Relaxed surfaces of TlS (I4/mcm)

Miller indices refer to the conventional cell with roughly a = 7.8 Å, c = 6.8 Å. A slab's termination, or an adsorbate's site, needn't be the most stable one. Unless it was free, the lattice is the bulk crystal's, which may come from another functional.

A (111) slab (20 S and 20 Tl atoms), relaxed in r2SCAN+rVV10 with the first 15 atoms held:
40
Lattice="10.3548 0 0 4.538 9.3074 0 0 0 24.4636" pbc="T T F"
S 2.532 0.606 10.838
S 9.101 6.664 10.838
S 4.802 6.236 11.484
Tl 4.682 2.926 11.909
Tl 9.86 2.926 11.909
Tl 6.951 7.58 11.909
Tl 12.129 7.58 11.909
S 12.009 4.27 12.333
S 9.74 0.593 12.98
S 7.71 3.842 12.98
S 5.441 0.165 13.626
Tl 2.413 1.508 14.051
Tl 7.591 1.508 14.051
Tl 4.682 6.162 14.051
Tl 9.86 6.162 14.051
S 9.268 9.028 7.321
Tl 2.098 0.851 7.583
Tl 7.152 1.234 7.598
Tl 9.131 6.166 7.583
S 6.303 7.175 7.851
Tl 4.363 5.962 8.577
S 3.945 3.447 8.831
S 12.274 6.689 8.831
S 9.933 2.972 9.354
Tl 12.067 4.306 9.735
Tl 9.334 9.069 9.846
Tl 7.175 4.367 9.905
Tl 14.517 9.189 9.905
S 6.851 1.046 10.447
S 7.018 7.622 14.426
Tl 12.471 4.558 15.725
S 10.401 3.264 15.806
Tl 5.29 0.07 16.177
Tl 10.341 0.366 16.326
S 4.291 3.368 16.27
Tl 7.77 4.481 16.326
S 12.354 7.035 16.27
S 7.526 1.468 16.57
S 3.562 1.653 17.173
S 10.493 7.131 17.173

A (213) slab (24 S and 24 Tl atoms), relaxed in r2SCAN+rVV10 with the first 18 atoms held:
48
Lattice="6.4702 0 0 -1.8156 16.718 0 0 0 25.9413" pbc="T T F"
S 2.929 7.019 11.017
S 4.334 12.576 11.107
S 1.304 3.325 11.395
Tl 4.539 4.14 11.539
Tl 0.396 12.499 11.539
Tl 2.212 1.186 12.494
Tl 4.539 9.545 12.494
S 1.304 10.36 12.638
S 4.744 1.109 12.926
S -0.321 6.666 13.016
S 1.304 14.133 13.304
Tl 2.212 6.59 13.448
Tl 4.539 14.949 13.448
Tl -0.115 3.635 14.402
Tl 2.212 11.994 14.402
S 3.12 4.451 14.546
S 4.744 11.918 14.834
S 1.495 0.756 14.924
Tl 4.332 1.234 6.539
S 1.573 2.016 7.172
S 4.241 15.029 7.302
Tl 4.041 7.525 8.284
S -0.105 5.766 8.507
Tl 0.602 0.235 8.671
Tl -1.316 13.473 8.921
Tl 0.492 3.426 8.997
S 1.147 12.934 9.125
S 4.962 1.697 9.246
Tl 2.233 10.164 9.548
S -0.552 9.283 9.629
Tl 0.373 7.173 10.597
Tl 2.602 15.51 10.573
S -0.301 16.009 10.81
S 2.909 8.484 15.131
Tl 4.05 0.602 15.344
Tl 0.006 8.984 15.369
S 3.16 15.211 16.313
Tl 0.375 14.33 16.394
S -0.539 6.079 16.695
S 1.461 11.559 16.816
Tl 3.931 4.35 16.944
Tl 3.924 11.02 17.02
Tl 3.821 7.54 17.27
S 4.529 2.009 17.434
Tl 0.383 0.251 17.657
S 4.837 9.465 18.639
S 2.851 5.76 18.77
Tl 0.091 6.541 19.403

A (201) slab (28 S and 28 Tl atoms), relaxed in r2SCAN+rVV10 with the first 24 atoms held:
56
Lattice="7.7609 0 0 0 15.7541 0 0 0 25.2" pbc="T T F"
S 5.235 3.156 10.577
S 6.406 11.033 10.577
Tl 0 5.315 10.912
Tl 3.88 5.315 10.912
Tl 0 13.192 10.912
Tl 3.88 13.192 10.912
S 5.235 7.473 11.246
S 6.406 15.35 11.246
S 2.526 0.173 12.265
S 1.355 8.05 12.265
Tl 0 2.332 12.6
Tl 3.88 2.332 12.6
Tl 0 10.209 12.6
Tl 3.88 10.209 12.6
S 2.526 4.491 12.935
S 1.355 12.368 12.935
S 6.406 5.068 13.954
S 5.235 12.945 13.954
Tl 0 7.226 14.288
Tl 3.88 7.226 14.288
Tl 0 15.103 14.288
Tl 3.88 15.103 14.288
S 5.235 1.508 14.623
S 6.406 9.385 14.623
Tl 4.107 6.033 6.398
Tl 7.535 13.91 6.398
S 6.414 1.056 7.269
S 5.228 8.933 7.269
S 6.518 5.683 7.823
S 5.123 13.56 7.823
Tl 6.984 3.354 7.998
Tl 4.657 11.231 7.998
S 2.491 6.11 8.913
S 1.39 13.987 8.913
Tl 3.969 0.561 9.155
Tl 7.672 8.438 9.155
Tl 0.154 0.421 9.337
Tl 3.727 8.298 9.337
S 1.279 2.659 9.459
S 2.601 10.536 9.459
S 1.279 2.005 15.741
S 2.601 9.882 15.741
Tl 0.154 4.242 15.863
Tl 3.727 12.119 15.863
Tl 3.969 4.103 16.045
Tl 7.672 11.98 16.045
S 1.39 6.43 16.287
S 2.491 14.307 16.287
Tl 6.984 1.31 17.202
Tl 4.657 9.187 17.202
S 5.123 6.858 17.377
S 6.518 14.735 17.377
S 6.414 3.608 17.931
S 5.228 11.485 17.931
Tl 7.535 6.508 18.802
Tl 4.107 14.385 18.802

A (102) slab (28 S and 28 Tl atoms), relaxed in r2SCAN+rVV10 with the first 20 atoms held:
56
Lattice="7.7609 0 0 0 16.9681 0 0 0 24.9005" pbc="T T F"
Tl 0 6.407 10.883
Tl 3.88 6.407 10.883
Tl 0 14.891 10.883
Tl 3.88 14.891 10.883
S 6.406 3.404 11.43
S 1.355 11.888 11.43
S 2.526 4.476 11.903
S 5.235 12.96 11.903
Tl 0 1.473 12.45
Tl 3.88 1.473 12.45
Tl 0 9.957 12.45
Tl 3.88 9.957 12.45
S 5.235 6.954 12.997
S 2.526 15.438 12.997
S 1.355 8.025 13.471
S 6.406 16.509 13.471
Tl 0 5.022 14.018
Tl 3.88 5.022 14.018
Tl 0 13.506 14.018
Tl 3.88 13.506 14.018
S 5.826 2.347 7.512
S 1.934 10.831 7.512
Tl 0.74 7.983 7.985
Tl 7.021 16.467 7.985
Tl 3.164 0.21 8.051
Tl 4.597 8.694 8.051
S 1.645 4.512 8.16
S 6.116 12.996 8.16
Tl 4.009 3.803 8.379
Tl 3.752 12.287 8.379
S 5.39 5.884 8.859
S 2.371 14.368 8.859
Tl 7.667 2.981 9.265
Tl 0.093 11.465 9.265
S 2.602 8.388 10.043
S 5.159 16.872 10.043
S 1.182 0.903 10.18
S 6.578 9.387 10.18
S 1.182 2.043 14.72
S 6.578 10.527 14.72
S 5.159 3.042 14.858
S 2.602 11.526 14.858
Tl 0.093 8.449 15.636
Tl 7.667 16.933 15.636
S 2.371 5.546 16.042
S 5.39 14.03 16.042
Tl 3.752 7.626 16.522
Tl 4.009 16.11 16.522
S 6.116 6.917 16.74
S 1.645 15.402 16.74
Tl 3.164 2.735 16.85
Tl 4.597 11.219 16.85
Tl 7.021 3.447 16.915
Tl 0.74 11.931 16.915
S 5.826 0.599 17.389
S 1.934 9.083 17.389

A (211) slab (16 S and 16 Tl atoms), relaxed in r2SCAN+rVV10 with the first 16 atoms held:
32
Lattice="6.4702 0 0 -1.0232 10.3041 0 0 0 25.2377" pbc="T T F"
Tl 5.562 1.692 10.296
Tl 5.051 6.845 10.296
S 2.518 6.473 10.53
S 2.327 2.134 10.997
S -0.512 9.095 11.144
S 5.768 4.755 11.611
Tl 3.235 4.384 11.845
Tl 2.723 9.536 11.845
Tl 1.419 1.924 13.393
Tl 0.908 7.076 13.393
S 5.357 1.552 13.627
S 4.143 7.517 14.094
S 2.327 4.174 14.24
S 1.113 10.139 14.708
Tl 5.562 4.615 14.941
Tl 5.051 9.767 14.941
Tl 2.921 6.597 7.323
S 0.669 1.116 7.455
Tl 3.083 1.711 7.845
S -0.589 7.014 7.886
S 4.182 3.833 7.956
S 2.828 9.675 8.508
Tl 0.664 4.238 8.691
Tl 0.278 9.291 8.679
Tl 3.991 2.07 16.546
Tl 3.353 7.321 16.559
S 0.803 6.936 16.73
S 0.472 2.475 17.281
Tl 1.571 4.597 17.393
S 4.22 9.598 17.352
S 3.986 5.192 17.783
Tl 0.71 10.014 17.914

A (112) slab (16 S and 16 Tl atoms), relaxed in r2SCAN+rVV10 with the first 16 atoms held:
32
Lattice="6.4702 0 0 0 10.9756 0 0 0 27.0431" pbc="T T F"
Tl 4.539 0 11.122
S 1.304 0.828 11.122
S 1.304 4.66 11.122
Tl 4.539 5.488 11.122
S 6.149 8.232 12.137
Tl 2.212 2.744 12.575
Tl 2.212 8.232 12.575
S 4.744 2.744 13.014
Tl 6.355 0 14.029
Tl 6.355 5.488 14.029
S 3.12 6.316 14.029
S 3.12 10.147 14.029
S 1.495 2.744 15.044
Tl 4.027 2.744 15.482
Tl 4.027 8.232 15.482
S 0.09 8.232 15.921
Tl 3.218 6.103 7.656
S 3.173 2.986 7.979
S 6.071 5.987 8.146
Tl 0.812 2.812 9.357
S 4.484 2.673 9.497
Tl 0.545 7.358 9.863
S 2.924 8.176 10.097
S 4.891 4.69 16.805
Tl 1.988 10.95 16.768
S 4.856 0.772 16.899
Tl 2.134 5.624 17.051
Tl 0.202 2.75 17.937
S 3.351 8.381 17.943
Tl 5.917 9.06 18.15
Tl 3.736 0.245 19.753
S 6.454 10.303 20.082

A (312) slab (24 S and 24 Tl atoms), relaxed in r2SCAN+rVV10 with the first 18 atoms held:
48
Lattice="6.4702 0 0 0.7924 15.99 0 0 0 26.3725" pbc="T T F"
Tl 3.235 5.65 11.191
Tl 6.866 13.645 11.191
S 4.334 13.326 11.492
S 0.512 0.027 11.586
Tl 3.747 0.596 12.189
Tl 0.908 8.591 12.189
S 4.143 9.159 12.791
S 1.113 11.85 12.885
Tl 1.419 3.536 13.186
Tl 5.051 11.531 13.186
S 5.357 3.217 13.487
S 2.327 5.908 13.582
Tl 5.562 6.477 14.184
Tl 2.723 14.472 14.184
S 5.959 15.04 14.786
S 2.136 1.741 14.881
Tl 6.074 1.422 15.182
Tl 3.235 9.417 15.182
S 0.669 1.634 7.532
S 4.066 4.349 7.637
Tl 3.144 2.163 7.819
Tl 1.287 5.216 7.936
Tl 4.72 12.879 8.263
S 1.204 13.337 8.783
S 3.813 0.007 8.914
Tl 2.017 15.747 9.115
S 6.024 10.266 9.367
S 2.488 7.507 9.572
Tl 4.923 8.194 9.745
Tl 5.701 2.879 10.06
Tl 2.506 10.847 10.162
S 2.275 3.332 10.779
S 5.747 6.057 10.867
S 0.723 9.01 15.506
S 4.195 11.735 15.593
Tl 3.964 4.22 16.21
Tl 0.769 12.188 16.313
Tl 1.547 6.874 16.627
S 3.983 7.561 16.8
S 0.446 4.801 17.006
Tl 5.245 15.311 17.257
S 2.657 15.06 17.458
S 5.266 1.73 17.59
Tl 1.75 2.188 18.11
Tl 5.183 9.851 18.437
Tl 3.326 12.904 18.553
S 2.404 10.719 18.736
S 5.802 13.433 18.84

A (101) slab (12 S and 12 Tl atoms), relaxed in r2SCAN+rVV10 with the first 12 atoms held:
24
Lattice="6.4702 0 0 -1.8156 6.2102 0 0 0 29.4256" pbc="T T F"
S 1.304 0.715 11.95
Tl 4.539 1.447 12.338
Tl 0.396 4.552 12.338
S 2.929 4.347 12.725
S -0.321 3.397 14.519
Tl 6.355 0.087 14.907
Tl 2.212 3.192 14.907
S 3.12 0.818 15.294
S 3.12 4.204 17.088
Tl 4.027 1.831 17.476
Tl -0.115 4.936 17.476
S 0.09 1.625 17.863
Tl 1.122 4.748 7.449
Tl 5.096 2 7.575
S 1.246 0.832 7.665
S 2.51 6.169 9.516
Tl -1.482 5.941 9.744
Tl 2.572 2.707 9.847
S -0.468 3.564 10.086
S 3.325 0.844 19.756
Tl 5.951 0.784 20.201
S 4.501 4.508 20.554
Tl 2.457 3.199 20.659
S 0.471 2.464 21.829
